Relaxed structures from a DFT study of these cases:
- bulk wurtzite Al0.67Sc0.33N; ordered alloy with zigzag chains of the rarer cation, stress-free
- bulk hcp Re; stress-free
- a shorted capacitor of wurtzite Al0.67Sc0.33N (0001) between Re(0001) electrodes; 8 cation planes thick, ordered alloy with zigzag chains of the rarer cation, hcp Re strained to fit the film, abrupt single-domain model

They can include metastable forms, forms that only their symmetry keeps from distorting, and reference structures, such as a clean host or a free molecule. Many lattices were held, and may come from another functional. Learned potentials proposed many of the starting structures, and made any amorphous part.

An electrode's bulk crystal (Re), relaxed in r2SCAN+rVV10 with the lattice free:
{"group": "P6_3/mmc", "cell": {"a": 2.756, "c": 4.456}, "sites": [["Re", "2c", "1/3", "2/3", 0.25]]}

A periodic stack of film and electrode (16 Al, 24 N, 24 Re and 8 Sc atoms), relaxed in r2SCAN+rVV10 with its third lattice vector free:
72
Lattice="5.6364 0 0 -2.8182 4.9051 0 0.1598 3.0171 33.2231" pbc="T T T"
N 2.94 1.796 1.844
N 0.09 3.044 1.842
N 2.637 4.88 2.087
Sc -0.885 4.88 2.298
Al 4.678 1.652 2.506
Al 1.858 3.193 2.473
N 1.777 3.079 4.343
N 4.598 1.754 4.367
N -0.794 4.871 4.491
Sc 2.757 4.867 4.831
Al 2.816 1.638 4.947
Al 0.002 3.202 4.948
N 2.889 1.743 6.827
N 0.074 3.098 6.828
N 2.665 4.871 7.002
Al 4.673 1.645 7.418
Al 1.855 3.195 7.424
Sc -0.891 4.873 7.353
N 4.597 1.745 9.303
N 1.779 3.093 9.306
N -0.811 4.872 9.51
Sc 2.737 4.872 9.838
Al 2.82 1.65 9.91
Al 0 3.188 9.909
N 2.898 1.747 11.787
N 0.08 3.086 11.787
N 2.665 4.87 12.008
Sc -0.872 4.869 12.313
Al 4.671 1.655 12.401
Al 1.854 3.179 12.401
N 4.591 1.762 14.275
N 1.773 3.07 14.276
N -0.787 4.868 14.487
Sc 2.737 4.869 14.749
Al 2.826 1.649 14.9
Al 0.008 3.181 14.899
N 2.899 1.77 16.792
N 0.081 3.059 16.79
N 2.604 4.868 16.857
Sc -0.937 4.866 17.306
Al 4.679 1.612 17.397
Al 1.861 3.219 17.376
Re 3.334 2.38 19.812
Re 0.516 2.466 19.815
Re 2.019 4.873 19.772
Re -0.846 4.88 19.965
Re 4.766 3.226 21.908
Re 1.963 3.258 21.881
Re 0.591 5.701 21.906
Re 3.369 5.723 21.904
Re 0.529 2.418 24.204
Re 3.347 2.416 24.206
Re -0.881 4.873 24.203
Re 1.942 4.858 24.204
Re 4.765 3.248 26.314
Re 1.941 3.259 26.299
Re 0.541 5.693 26.3
Re 3.348 5.695 26.298
Re 1.93 4.832 28.626
Re -0.906 4.888 28.573
Re -2.297 7.316 28.613
Re 0.483 7.289 28.593
Re 4.71 3.349 30.529
Re 1.962 3.153 30.729
Re 0.644 5.674 30.714
Re 3.202 5.743 30.761
N 4.681 4.832 32.334
N 1.898 6.099 32.591
N 2.113 3.012 33.054
Sc 5.695 3.019 33.127
Al 2.933 4.652 33.217
Al 0.104 6.261 33.216
